Relaxed structures from a DFT study of an adatom of Hf on free-standing monolayer h-BN

They can include metastable forms and reference structures, such as a clean host or a free molecule. Learned potentials proposed many of the starting structures, and made any amorphous part.

A slab (B81HfN81, charge -1, net moment 3 μB), relaxed in HSE06:
163
Lattice="22.4557 0 0 -11.2278 19.4472 0 0 0 16" pbc="T T F"
B 7.484 -0.001 6.69
B 9.98 -0.001 6.677
B 12.477 -0.001 6.689
N 4.991 1.44 6.746
N 7.485 1.44 6.701
N 9.98 1.44 6.687
N 12.475 1.44 6.697
N 14.969 1.44 6.735
B 6.234 2.158 6.725
B 8.732 2.159 6.698
B 11.229 2.159 6.695
B 13.727 2.158 6.716
N 6.238 3.601 6.727
N 8.733 3.601 6.706
N 11.228 3.601 6.702
N 13.723 3.601 6.716
N 16.218 3.602 6.748
B 4.986 4.319 6.741
B 7.483 4.32 6.717
B 9.98 4.321 6.706
B 12.477 4.32 6.709
B 14.974 4.319 6.727
N -2.495 5.767 6.739
N 0 5.767 6.747
N 2.495 5.765 6.741
N 4.99 5.762 6.729
N 7.485 5.762 6.719
N 9.98 5.762 6.712
N 12.475 5.762 6.711
N 14.971 5.763 6.715
N 17.465 5.765 6.726
B -3.741 6.482 6.722
B -1.248 6.483 6.73
B 1.246 6.482 6.733
B 3.741 6.482 6.728
B 6.236 6.482 6.723
B 8.732 6.483 6.718
B 11.228 6.483 6.714
B 13.724 6.482 6.711
B 16.22 6.482 6.714
N -3.742 7.925 6.698
N -1.247 7.926 6.702
N 1.247 7.925 6.708
N 3.742 7.924 6.714
N 6.237 7.923 6.72
N 8.733 7.923 6.724
N 11.228 7.923 6.72
N 13.723 7.923 6.709
N 16.218 7.924 6.7
B -4.989 8.643 6.693
B -2.495 8.643 6.692
B 0 8.643 6.697
B 2.494 8.643 6.705
B 4.989 8.644 6.715
B 7.485 8.645 6.726
B 9.98 8.645 6.729
B 12.476 8.645 6.718
B 14.971 8.644 6.702
N -4.989 10.084 6.68
N -2.495 10.085 6.674
N 0 10.085 6.679
N 2.494 10.084 6.692
N 4.989 10.083 6.712
N 7.485 10.084 6.734
N 9.98 10.084 6.744
N 12.476 10.084 6.725
N 14.971 10.083 6.698
B -6.237 10.804 6.687
B -3.742 10.804 6.672
B -1.247 10.804 6.67
B 1.247 10.804 6.68
B 3.742 10.804 6.7
B 6.237 10.806 6.728
B 11.228 10.808 6.746
B 13.723 10.806 6.715
N -6.235 12.243 6.683
N -3.741 12.244 6.662
N -1.247 12.244 6.659
N 1.246 12.244 6.671
N 3.741 12.243 6.697
N 6.236 12.243 6.736
N 13.725 12.243 6.721
B -7.484 12.965 6.704
B -4.99 12.964 6.67
B -2.495 12.964 6.658
B 0 12.964 6.662
B 2.495 12.965 6.683
B 4.99 12.965 6.72
N -7.481 14.402 6.708
N -4.987 14.403 6.668
N -2.494 14.404 6.653
N -0.001 14.404 6.658
N 2.492 14.403 6.68
N 4.986 14.402 6.726
B -8.732 15.126 6.75
B -6.237 15.125 6.69
B -3.742 15.125 6.662
B -1.247 15.125 6.655
B 1.247 15.125 6.669
B 3.742 15.125 6.705
N -6.233 16.563 6.697
N -3.74 16.565 6.665
N -1.247 16.565 6.658
N 1.245 16.564 6.671
N 3.738 16.563 6.709
B -7.485 17.285 6.738
B -4.99 17.285 6.686
B -2.495 17.285 6.665
B 0 17.285 6.667
B 2.495 17.285 6.692
B 4.99 17.285 6.75
N -4.988 18.725 6.698
N -2.494 18.726 6.673
N -0.001 18.726 6.673
N 2.492 18.725 6.698
B -6.24 19.445 6.734
B 3.745 19.445 6.73
N 2.497 1.441 6.835
N 17.463 1.441 6.814
B 3.736 2.156 6.785
B 16.225 2.157 6.767
B 18.72 2.16 6.837
N -1.248 3.61 6.808
N 1.248 3.607 6.804
N 3.743 3.602 6.767
N 18.712 3.608 6.784
B -2.494 4.322 6.779
B -0.001 4.322 6.789
B 2.492 4.32 6.772
B 17.469 4.32 6.753
B 8.733 10.808 6.752
N 8.732 12.244 6.777
N 11.229 12.244 6.77
B 7.485 12.969 6.771
B 9.981 12.973 6.802
B 12.476 12.968 6.758
N 7.48 14.402 6.797
N 12.48 14.402 6.779
B 6.237 15.126 6.77
N -8.724 16.561 6.76
N 6.23 16.561 6.781
B -9.976 17.284 6.849
N -7.479 18.724 6.757
N 4.984 18.724 6.757
B -8.736 19.44 6.827
B 6.242 19.441 6.819
N 0.002 1.456 6.93
N 19.957 1.457 6.907
B -1.248 2.163 6.888
B 1.24 2.16 6.861
N 9.981 14.404 6.853
B 8.729 15.133 6.864
B 11.232 15.133 6.85
N 8.719 16.557 6.926
N 11.242 16.557 6.907
B 7.482 17.286 6.866
N -9.964 18.719 6.886
N 7.469 18.721 6.885
N 9.98 18.728 6.939
B 19.955 0.001 7.047
B 0.007 0 7.059
B 9.981 17.282 7.066
Hf 9.984 18.743 9.347

A slab (B81HfN81, charge -1, net moment 3 μB), relaxed in HSE06:
163
Lattice="22.4557 0 0 -11.2278 19.4472 0 0 0 16" pbc="T T F"
B 12.476 -0.001 6.842
B 14.973 -0.002 6.843
N 12.475 1.44 6.838
N 14.97 1.44 6.839
B 11.228 2.16 6.842
B 13.725 2.16 6.836
B 16.222 2.158 6.846
N 8.733 3.601 6.849
N 11.228 3.601 6.837
N 13.723 3.601 6.832
N 16.218 3.602 6.835
N 18.713 3.604 6.847
B -2.494 4.323 6.846
B 9.98 4.321 6.841
B 12.476 4.321 6.834
B 14.973 4.321 6.831
B 17.468 4.32 6.836
N -2.495 5.767 6.833
N 0 5.768 6.841
N 2.496 5.767 6.849
N 4.991 5.764 6.848
N 7.485 5.762 6.842
N 9.981 5.762 6.836
N 12.476 5.762 6.832
N 14.971 5.762 6.826
N 17.466 5.764 6.826
B -3.742 6.483 6.829
B -1.247 6.484 6.837
B 1.248 6.484 6.844
B 3.742 6.483 6.846
B 6.237 6.482 6.842
B 8.732 6.483 6.838
B 11.228 6.483 6.835
B 13.724 6.483 6.829
B 16.219 6.482 6.825
N -3.742 7.925 6.827
N -1.247 7.926 6.835
N 1.248 7.926 6.84
N 3.743 7.925 6.839
N 6.238 7.923 6.834
N 8.733 7.923 6.834
N 11.228 7.923 6.836
N 13.723 7.923 6.829
N 16.219 7.923 6.823
B -4.989 8.644 6.827
B -2.494 8.644 6.834
B 0 8.644 6.84
B 2.495 8.644 6.841
B 4.99 8.644 6.836
B 7.485 8.644 6.833
B 9.98 8.645 6.837
B 12.476 8.646 6.836
B 14.971 8.644 6.827
N -4.988 10.083 6.83
N -2.494 10.084 6.837
N 0 10.085 6.842
N 2.494 10.084 6.84
N 4.989 10.083 6.832
N 7.484 10.083 6.831
N 9.98 10.084 6.84
N 12.476 10.084 6.84
N 14.972 10.083 6.829
B -6.236 10.804 6.833
B -3.742 10.804 6.837
B -1.247 10.804 6.843
B 1.248 10.804 6.843
B 3.742 10.804 6.837
B 6.237 10.804 6.831
B 8.733 10.807 6.839
B 11.228 10.809 6.849
B 13.724 10.807 6.84
N -6.234 12.242 6.838
N -3.74 12.243 6.841
N -1.246 12.244 6.846
N 1.247 12.244 6.844
N 3.74 12.243 6.835
N 6.234 12.242 6.83
N 8.731 12.243 6.844
B -4.988 12.964 6.844
B -2.494 12.964 6.847
B 0 12.964 6.847
B 2.495 12.964 6.841
B 4.989 12.964 6.832
B 7.483 12.965 6.84
N 0 14.404 6.849
N 2.493 14.404 6.84
N 4.985 14.402 6.831
N 7.477 14.399 6.842
B 1.247 15.125 6.846
B 3.742 15.125 6.837
B 6.235 15.124 6.84
N 1.246 16.565 6.845
N 3.738 16.564 6.837
N 6.229 16.562 6.845
B 2.495 17.285 6.841
B 4.989 17.284 6.845
N 0 18.726 6.848
N 2.494 18.726 6.839
N 4.988 18.726 6.849
B 7.483 -0.002 6.875
B 9.98 -0.001 6.854
B 19.961 0 6.936
N 2.496 1.446 6.929
N 4.991 1.441 6.902
N 7.486 1.44 6.871
N 9.981 1.44 6.85
N 17.465 1.441 6.864
N 19.96 1.445 6.902
N 0 1.465 6.912
B -1.244 2.166 6.891
B 1.244 2.166 6.905
B 3.738 2.159 6.906
B 6.234 2.159 6.88
B 8.731 2.16 6.857
B 18.718 2.159 6.873
N -1.249 3.611 6.855
N 1.249 3.611 6.867
N 3.743 3.604 6.876
N 6.238 3.602 6.865
B 0 4.324 6.855
B 2.494 4.323 6.865
B 4.988 4.321 6.864
B 7.483 4.321 6.852
N 11.228 12.244 6.864
N 13.726 12.243 6.85
B -7.483 12.965 6.85
B 9.98 12.97 6.87
B 12.476 12.97 6.875
N -7.477 14.399 6.86
N -4.984 14.402 6.852
N -2.492 14.404 6.852
N 9.977 14.402 6.896
N 12.479 14.402 6.902
B -8.726 15.126 6.894
B -6.235 15.124 6.864
B -3.741 15.125 6.857
B -1.247 15.125 6.853
B 8.726 15.126 6.878
B 11.228 15.126 6.936
N -8.711 16.554 6.913
N -6.228 16.562 6.876
N -3.738 16.564 6.864
N -1.246 16.565 6.855
N 8.712 16.554 6.892
B -7.482 17.28 6.909
B -4.989 17.285 6.877
B -2.494 17.285 6.862
B 0 17.286 6.85
B 7.483 17.28 6.88
N -7.48 18.725 6.932
N -4.987 18.726 6.886
N -2.493 18.726 6.863
N 7.481 18.725 6.898
B -6.241 19.444 6.91
B 6.242 19.444 6.873
B -0.001 0.019 7.044
B 2.495 0 6.962
N 11.228 16.561 6.961
B -9.964 17.276 7.044
B 9.964 17.277 7.033
N -9.976 18.73 6.977
N 9.976 18.73 6.963
Hf 11.221 17.997 9.177

A slab (B81HfN81, charge -1, net moment 1 μB), relaxed in HSE06:
163
Lattice="22.4557 0 0 -11.2278 19.4472 0 0 0 16" pbc="T T F"
B 7.481 0 6.71
B 9.978 0 6.692
B 12.476 0 6.704
B 14.973 -0.002 6.748
N 7.483 1.441 6.721
N 9.979 1.441 6.699
N 12.474 1.441 6.708
N 14.97 1.441 6.744
B 8.729 2.16 6.711
B 11.227 2.161 6.704
B 13.725 2.16 6.723
N 6.236 3.603 6.745
N 8.731 3.602 6.713
N 11.227 3.602 6.706
N 13.722 3.602 6.718
N 16.218 3.602 6.746
B 7.481 4.321 6.724
B 9.978 4.322 6.709
B 12.475 4.322 6.71
B 14.973 4.321 6.725
N -2.496 5.768 6.731
N -0.001 5.77 6.744
N 2.494 5.767 6.743
N 4.988 5.764 6.73
N 7.483 5.763 6.717
N 9.979 5.763 6.71
N 12.474 5.763 6.708
N 14.97 5.763 6.712
N 17.465 5.765 6.721
B -3.742 6.484 6.714
B -1.248 6.485 6.723
B 1.246 6.485 6.729
B 3.74 6.483 6.725
B 6.234 6.483 6.718
B 8.73 6.484 6.714
B 11.227 6.484 6.711
B 13.723 6.484 6.707
B 16.219 6.483 6.709
N -3.744 7.926 6.692
N -1.249 7.927 6.695
N 1.246 7.927 6.7
N 3.741 7.925 6.704
N 6.236 7.924 6.71
N 8.731 7.924 6.718
N 11.226 7.924 6.716
N 13.722 7.924 6.704
N 16.217 7.924 6.695
B -4.991 8.645 6.687
B -2.496 8.645 6.686
B -0.002 8.645 6.689
B 2.493 8.645 6.695
B 4.988 8.645 6.705
B 7.483 8.646 6.719
B 9.979 8.648 6.726
B 12.474 8.647 6.714
B 14.97 8.645 6.697
N -4.991 10.085 6.676
N -2.496 10.086 6.671
N -0.002 10.086 6.675
N 2.492 10.085 6.684
N 4.987 10.084 6.703
N 7.483 10.085 6.731
N 9.979 10.085 6.748
N 12.474 10.085 6.725
N 14.97 10.085 6.694
B -6.239 10.806 6.683
B -3.744 10.806 6.669
B -1.249 10.806 6.669
B 1.246 10.805 6.677
B 3.74 10.805 6.694
B 6.236 10.807 6.724
B 13.721 10.808 6.714
N -6.237 12.244 6.68
N -3.743 12.245 6.662
N -1.249 12.246 6.662
N 1.244 12.245 6.672
N 3.738 12.244 6.697
N 6.233 12.243 6.741
N 13.723 12.245 6.726
B -7.487 12.968 6.706
B -4.992 12.966 6.67
B -2.497 12.966 6.661
B -0.002 12.966 6.666
B 2.493 12.966 6.686
B 4.988 12.966 6.726
N -7.483 14.404 6.715
N -4.989 14.405 6.671
N -2.496 14.406 6.66
N -0.002 14.406 6.667
N 2.491 14.405 6.689
N 4.983 14.403 6.74
B -6.24 15.127 6.697
B -3.745 15.127 6.668
B -1.249 15.126 6.665
B 1.246 15.126 6.68
B 3.741 15.125 6.718
N -6.235 16.565 6.714
N -3.742 16.566 6.677
N -1.249 16.567 6.671
N 1.245 16.566 6.686
N 3.737 16.565 6.726
B -4.994 17.287 6.703
B -2.498 17.287 6.678
B -0.001 17.287 6.681
B 2.495 17.286 6.709
N -4.99 18.727 6.722
N -2.496 18.727 6.689
N -0.001 18.727 6.689
N 2.493 18.727 6.716
B 4.983 -0.002 6.776
N 4.989 1.441 6.792
N 17.465 1.441 6.812
B 3.731 2.157 6.842
B 6.23 2.159 6.752
B 16.223 2.158 6.767
B 18.72 2.16 6.837
N -1.249 3.613 6.816
N 1.247 3.612 6.832
N 3.741 3.604 6.799
N 18.712 3.606 6.785
B -2.493 4.323 6.776
B 0 4.325 6.8
B 2.491 4.322 6.791
B 4.984 4.32 6.757
B 17.468 4.321 6.75
B 8.731 10.811 6.76
B 11.226 10.812 6.756
N 8.73 12.245 6.802
N 11.227 12.246 6.796
B 7.483 12.969 6.792
B 9.978 12.977 6.848
B 12.474 12.972 6.779
N 7.476 14.401 6.833
N 12.479 14.403 6.818
B -8.735 15.129 6.777
B 6.235 15.125 6.798
N -8.726 16.563 6.804
N 6.227 16.561 6.815
B -7.489 17.287 6.776
B 4.99 17.284 6.773
N -7.481 18.726 6.815
N 4.986 18.726 6.783
B 6.243 19.442 6.837
N 2.496 1.444 6.931
N 19.96 1.45 6.909
B -1.237 2.167 6.919
B 1.237 2.164 6.937
N 9.977 14.403 6.94
B 8.725 15.134 6.944
B 11.231 15.14 6.937
B 7.486 17.273 6.924
N 7.477 18.723 6.913
B -8.743 19.437 6.929
B 19.961 0 6.962
N -0.001 1.472 7.035
N 8.704 16.551 7.047
N 11.246 16.554 7.045
B -9.979 17.285 6.955
N -9.961 18.719 7.037
N 9.973 18.732 7.011
B -0.008 0.01 7.285
B 9.967 17.289 7.312
Hf 10.265 18.555 9.34

A slab (B81HfN81, charge -2), relaxed in r2SCAN+rVV10:
163
Lattice="22.4948 0 0 -11.2474 19.4811 0 0 0 16" pbc="T T F"
B 12.497 -0.001 6.848
N 4.999 10.103 6.85
B 1.25 10.825 6.847
B 3.749 10.824 6.839
B 6.248 10.823 6.849
N 1.251 12.267 6.826
N 3.749 12.267 6.821
N 6.248 12.265 6.838
B 0.001 12.988 6.833
B 2.5 12.988 6.816
B 4.998 12.987 6.825
N 0.002 14.43 6.827
N 2.5 14.43 6.81
N 4.998 14.429 6.821
B -1.248 15.151 6.848
B 1.251 15.151 6.817
B 3.749 15.151 6.815
B 6.247 15.151 6.84
N 1.251 16.594 6.821
N 3.748 16.594 6.82
N 6.245 16.593 6.847
B 0.002 17.315 6.84
B 2.5 17.316 6.824
B 4.998 17.315 6.84
N 2.499 18.759 6.837
B 9.999 -0.002 6.879
B 14.996 -0.001 6.855
B 17.494 -0.001 6.894
N 9.999 1.442 6.889
N 12.497 1.443 6.861
N 14.996 1.443 6.874
N 17.494 1.442 6.92
B 8.745 2.162 6.923
B 11.246 2.163 6.877
B 13.747 2.163 6.873
B 16.248 2.163 6.905
N 8.748 3.607 6.919
N 11.247 3.607 6.884
N 13.747 3.607 6.885
N 16.246 3.607 6.921
B 7.493 4.326 6.942
B 9.995 4.327 6.898
B 12.497 4.328 6.885
B 14.998 4.328 6.905
N 7.498 5.772 6.918
N 9.997 5.772 6.893
N 12.497 5.772 6.89
N 14.997 5.772 6.91
N 17.496 5.772 6.95
B 3.748 6.497 6.949
B 6.245 6.492 6.922
B 8.745 6.492 6.897
B 11.246 6.493 6.891
B 13.747 6.493 6.901
B 16.248 6.493 6.926
N -3.749 7.938 6.929
N -1.25 7.942 6.929
N 1.25 7.945 6.917
N 3.75 7.943 6.899
N 6.249 7.938 6.888
N 8.748 7.936 6.884
N 11.247 7.936 6.891
N 13.747 7.936 6.905
N 16.246 7.937 6.919
B -4.997 8.658 6.919
B -2.498 8.66 6.916
B 0.001 8.661 6.905
B 2.499 8.661 6.889
B 4.998 8.66 6.878
B 7.497 8.658 6.877
B 9.996 8.658 6.886
B 12.497 8.659 6.902
B 14.998 8.659 6.914
N -4.998 10.101 6.909
N -2.499 10.103 6.889
N 0 10.105 6.867
N 2.5 10.105 6.852
N 7.498 10.101 6.862
N 9.998 10.101 6.886
N 12.497 10.101 6.912
N 14.997 10.101 6.92
B -6.247 10.824 6.92
B -3.748 10.823 6.895
B -1.249 10.824 6.868
B 8.747 10.823 6.874
B 11.247 10.824 6.907
B 13.747 10.825 6.929
N -6.247 12.265 6.932
N -3.747 12.265 6.89
N -1.248 12.266 6.851
N 8.748 12.265 6.876
N 11.247 12.265 6.925
B -4.997 12.987 6.919
B -2.497 12.987 6.869
B 7.497 12.987 6.857
B 9.997 12.989 6.908
N -4.994 14.427 6.933
N -2.496 14.428 6.869
N 7.496 14.428 6.859
N 9.996 14.428 6.923
B -3.746 15.151 6.908
B 8.746 15.15 6.896
N -3.742 16.59 6.921
N -1.246 16.593 6.854
N 8.742 16.589 6.903
B -2.496 17.314 6.891
B 7.496 17.315 6.883
N 9.979 18.748 6.946
N -2.493 18.757 6.901
N 0.002 18.758 6.85
N 4.996 18.758 6.858
N 7.49 18.756 6.902
N 7.501 1.441 6.962
N 19.99 1.441 7.004
B 6.243 2.159 7.012
B 18.748 2.162 6.977
N 6.248 3.607 6.988
N 18.745 3.608 6.996
B -2.492 4.326 7.038
B 4.992 4.326 7.01
B 17.5 4.327 6.957
N -2.499 5.774 6.996
N -0.002 5.785 7.01
N 2.501 5.787 6.99
N 4.999 5.775 6.96
B -3.745 6.492 6.959
B -1.248 6.497 6.979
B 1.25 6.5 6.975
N 13.747 12.265 6.954
B -7.497 12.991 6.963
B 12.498 12.991 6.961
N -7.496 14.429 7.001
N 12.497 14.429 7.001
B -8.747 15.159 7.044
B -6.244 15.152 6.985
B 11.247 15.155 6.981
N -6.238 16.586 7.015
N 11.244 16.591 7.007
B -4.993 17.313 6.979
B 9.992 17.313 6.953
N -4.985 18.753 6.995
B -3.746 19.477 6.952
B 8.743 19.477 6.952
N -0.009 1.433 7.146
N 2.503 1.445 7.144
N 5.004 1.44 7.079
B 3.745 2.162 7.117
B 21.245 2.161 7.107
N -1.251 3.61 7.11
N 3.749 3.613 7.076
B 0.009 4.338 7.101
B 2.492 4.339 7.08
N -8.746 16.593 7.116
B -10 17.317 7.111
B -7.485 17.319 7.108
N -10.011 18.757 7.148
B -6.243 19.469 7.085
B 11.229 19.47 7.051
N 1.25 3.648 7.166
N -7.463 18.739 7.172
B 1.266 2.197 7.372
B -8.712 19.479 7.377
Hf 1.224 0.708 9.19

A slab (B81HfN81, charge -2), relaxed in r2SCAN+rVV10:
163
Lattice="22.4948 0 0 -11.2474 19.4811 0 0 0 16" pbc="T T F"
N 1.251 7.941 6.737
N 3.75 7.94 6.731
N 6.249 7.938 6.741
B 0.001 8.66 6.735
B 2.501 8.66 6.724
B 5 8.659 6.73
N -2.497 10.102 6.74
N 0.002 10.103 6.716
N 2.5 10.103 6.708
N 4.999 10.102 6.722
B -1.248 10.824 6.723
B 1.251 10.824 6.707
B 3.75 10.824 6.712
B 6.249 10.824 6.74
N -1.247 12.266 6.716
N 1.251 12.266 6.7
N 3.749 12.266 6.709
N 6.247 12.265 6.745
B -2.497 12.987 6.736
B 0.002 12.988 6.707
B 2.501 12.988 6.705
B 5 12.988 6.729
N -2.495 14.429 6.738
N 0.002 14.43 6.709
N 2.5 14.43 6.71
N 4.997 14.429 6.738
B -1.247 15.152 6.725
B 1.251 15.152 6.712
B 3.75 15.152 6.729
N -1.247 16.594 6.732
N 1.251 16.595 6.722
N 3.748 16.594 6.745
B 0.002 17.316 6.731
B 2.501 17.316 6.74
N 0.002 18.759 6.742
B 9.998 -0.001 6.755
B 12.499 -0.001 6.753
B 15 -0.001 6.787
N 7.499 1.443 6.793
N 9.999 1.443 6.761
N 12.498 1.443 6.764
N 14.998 1.443 6.801
B 6.244 2.161 6.816
B 8.746 2.163 6.774
B 11.248 2.164 6.764
B 13.75 2.163 6.784
B 16.252 2.162 6.837
N 3.75 3.613 6.831
N 6.249 3.608 6.793
N 8.749 3.608 6.77
N 11.248 3.608 6.769
N 13.748 3.608 6.79
N 16.247 3.608 6.831
B 2.498 4.332 6.823
B 4.996 4.329 6.796
B 7.496 4.328 6.773
B 9.997 4.329 6.768
B 12.499 4.329 6.78
B 15 4.328 6.807
B 17.501 4.327 6.843
N -2.499 5.777 6.815
N 0 5.78 6.8
N 2.501 5.778 6.776
N 5 5.775 6.764
N 7.499 5.773 6.761
N 9.999 5.773 6.769
N 12.498 5.773 6.784
N 14.998 5.773 6.801
N 17.497 5.773 6.813
B -3.747 6.494 6.802
B -1.248 6.496 6.79
B 1.25 6.496 6.77
B 3.749 6.495 6.756
B 6.248 6.494 6.754
B 8.748 6.494 6.764
B 11.248 6.495 6.78
B 13.748 6.494 6.794
B 16.249 6.493 6.802
N -3.748 7.939 6.776
N -1.249 7.941 6.755
N 8.749 7.937 6.764
N 11.248 7.937 6.789
N 13.748 7.937 6.8
N 16.248 7.937 6.793
B -4.997 8.659 6.781
B -2.498 8.659 6.757
B 7.499 8.66 6.753
B 9.998 8.661 6.784
B 12.498 8.661 6.806
B 14.998 8.66 6.802
N -4.996 10.101 6.776
N 7.498 10.101 6.756
N 9.998 10.102 6.8
N 12.498 10.102 6.83
N 14.999 10.101 6.813
B -6.247 10.824 6.802
B -3.747 10.823 6.757
B 8.749 10.826 6.787
B 11.248 10.829 6.836
B 13.748 10.828 6.842
N -6.244 12.264 6.815
N -3.745 12.264 6.756
N 8.747 12.265 6.805
B -4.996 12.987 6.791
B 7.499 12.989 6.782
N -4.992 14.426 6.801
N 7.494 14.427 6.799
B -3.747 15.151 6.771
B 6.249 15.152 6.777
N -3.743 16.592 6.776
N 6.244 16.593 6.799
B -4.997 17.314 6.824
B -2.498 17.315 6.756
B 5 17.316 6.783
N -4.993 18.757 6.831
N -2.497 18.759 6.764
N 2.5 18.759 6.756
N 4.997 18.759 6.806
B -3.75 19.479 6.796
N 5 1.443 6.861
N 17.496 1.443 6.878
N 2.501 1.456 6.948
B 3.743 2.164 6.882
B 18.756 2.16 6.925
N -1.25 3.618 6.899
N 1.25 3.621 6.866
N 18.747 3.61 6.882
B -2.496 4.33 6.866
B 0 4.333 6.858
N 11.248 12.266 6.877
N 13.75 12.265 6.881
B -7.496 12.99 6.866
B 9.998 12.993 6.861
B 12.498 12.998 6.923
N -7.489 14.425 6.899
N 9.993 14.426 6.899
B -6.245 15.15 6.858
B 8.748 15.153 6.861
N -6.236 16.589 6.866
N 8.739 16.589 6.887
B 7.499 17.316 6.862
N -7.486 18.754 6.947
N 7.492 18.757 6.9
B -6.251 19.475 6.882
B 6.253 19.478 6.862
B 2.5 0 7.008
N 19.994 1.446 7.004
B -1.24 2.167 7
B 1.241 2.173 6.964
N 12.5 14.427 7.002
B -8.74 15.159 6.998
B 11.243 15.164 6.999
B -7.495 17.305 6.962
B 9.994 17.314 7.016
N -9.993 18.762 6.982
B 8.757 19.47 7.001
N 0.001 1.473 7.077
N -8.721 16.581 7.074
N 11.23 16.582 7.083
N 9.978 18.75 7.085
B 0.01 0.006 7.305
B -9.988 17.321 7.299
Hf -10.149 18.673 9.3

A slab (B81HfN81, charge -2, net moment 2 μB), relaxed in r2SCAN+rVV10:
163
Lattice="22.4948 0 0 -11.2474 19.4811 0 0 0 16" pbc="T T F"
N 1.25 12.266 6.643
N 3.748 12.265 6.648
B 2.5 12.987 6.644
N 2.499 14.43 6.648
B 9.996 -0.002 6.713
B 12.497 -0.001 6.703
B 14.999 -0.002 6.733
N 9.997 1.442 6.72
N 12.497 1.442 6.716
N 14.996 1.442 6.75
B 8.744 2.162 6.737
B 11.246 2.163 6.719
B 13.748 2.163 6.735
N 8.747 3.607 6.731
N 11.247 3.607 6.725
N 13.746 3.607 6.742
B 7.495 4.327 6.737
B 9.996 4.328 6.726
B 12.497 4.328 6.734
N 2.499 5.776 6.741
N 4.998 5.773 6.727
N 7.497 5.771 6.72
N 9.997 5.771 6.725
N 12.497 5.772 6.739
B -1.25 6.495 6.748
B 1.248 6.495 6.731
B 3.747 6.493 6.717
B 6.246 6.492 6.713
B 8.746 6.493 6.72
B 11.247 6.494 6.735
B 13.747 6.494 6.748
N -3.749 7.938 6.729
N -1.25 7.939 6.709
N 1.249 7.939 6.691
N 3.749 7.938 6.685
N 6.248 7.936 6.694
N 8.747 7.936 6.717
N 11.247 7.936 6.743
N 16.246 7.937 6.746
B -4.999 8.658 6.734
B -2.499 8.658 6.709
B 0 8.659 6.687
B 2.499 8.658 6.676
B 4.998 8.658 6.681
B 7.497 8.658 6.703
B 9.997 8.66 6.736
N -4.998 10.1 6.73
N -2.499 10.101 6.691
N 0 10.102 6.664
N 2.499 10.102 6.654
N 4.998 10.101 6.667
N 7.497 10.101 6.702
B -3.749 10.822 6.709
B -1.25 10.823 6.672
B 1.25 10.823 6.652
B 3.749 10.823 6.655
B 6.248 10.823 6.683
B 8.748 10.825 6.734
N -3.747 12.264 6.71
N -1.249 12.265 6.664
N 6.247 12.264 6.683
B -4.998 12.986 6.749
B -2.499 12.987 6.688
B 0 12.987 6.652
B 4.999 12.988 6.666
B 7.498 12.989 6.723
N -2.497 14.428 6.692
N 0.001 14.429 6.654
N 4.997 14.429 6.673
N 7.495 14.428 6.738
B -3.749 15.15 6.732
B -1.25 15.151 6.676
B 1.25 15.151 6.654
B 3.75 15.152 6.666
B 6.249 15.152 6.714
N -3.746 16.592 6.741
N -1.249 16.594 6.685
N 1.249 16.594 6.666
N 3.747 16.594 6.683
N 6.244 16.593 6.737
B -2.501 17.315 6.717
B 0 17.315 6.681
B 2.5 17.316 6.682
B 5 17.316 6.722
N -2.499 18.758 6.727
N 0 18.759 6.694
N 2.499 18.759 6.701
N 4.997 18.758 6.749
N 4.997 1.442 6.836
N 7.497 1.442 6.76
N 17.495 1.443 6.832
B 6.242 2.16 6.786
B 16.251 2.162 6.789
N 1.249 3.619 6.844
N 3.748 3.61 6.806
N 6.247 3.607 6.761
N 16.246 3.607 6.784
N 18.745 3.609 6.84
B -2.498 4.329 6.827
B -0.001 4.332 6.827
B 2.496 4.33 6.796
B 4.994 4.327 6.764
B 14.999 4.327 6.76
B 17.5 4.327 6.797
N -2.5 5.776 6.772
N -0.001 5.779 6.763
N 14.996 5.772 6.754
N 17.496 5.773 6.768
B -3.748 6.493 6.756
B 16.247 6.493 6.755
N 13.747 7.936 6.755
B 12.497 8.66 6.761
B 14.997 8.659 6.756
N 9.997 10.101 6.751
N 12.497 10.101 6.786
N 14.997 10.101 6.769
B -6.248 10.823 6.757
B 11.247 10.828 6.79
B 13.747 10.827 6.799
N -6.245 12.263 6.774
N 8.746 12.264 6.75
N 11.247 12.265 6.834
N 13.748 12.264 6.842
B -7.497 12.988 6.829
B 9.997 12.992 6.813
N -4.994 14.426 6.764
B -6.247 15.149 6.828
B 8.748 15.153 6.808
N -6.239 16.589 6.845
N 8.74 16.59 6.834
B -5 17.312 6.797
B 7.499 17.316 6.807
N -4.997 18.757 6.806
B -3.753 19.478 6.764
B 6.253 19.478 6.812
N 2.499 1.45 6.94
B 3.741 2.162 6.863
B 18.754 2.16 6.886
N -1.252 3.617 6.866
B 12.497 12.997 6.887
N -7.49 14.423 6.868
N 9.993 14.426 6.853
N -7.492 18.755 6.94
N 7.492 18.757 6.853
B -6.255 19.475 6.863
B 2.498 -0.001 6.993
N 19.993 1.446 6.974
B -1.242 2.168 6.975
B 1.238 2.171 6.953
N 12.498 14.426 6.975
B -8.741 15.157 6.976
B 11.243 15.162 6.969
B -7.499 17.303 6.952
B 9.993 17.314 6.982
B 8.755 19.471 6.969
N -0.001 1.476 7.067
N -8.72 16.577 7.067
N 11.229 16.582 7.066
N -9.991 18.763 7.052
N 9.978 18.75 7.067
B 0.005 0.016 7.323
B -9.981 17.313 7.32
Hf -10.465 18.49 9.357
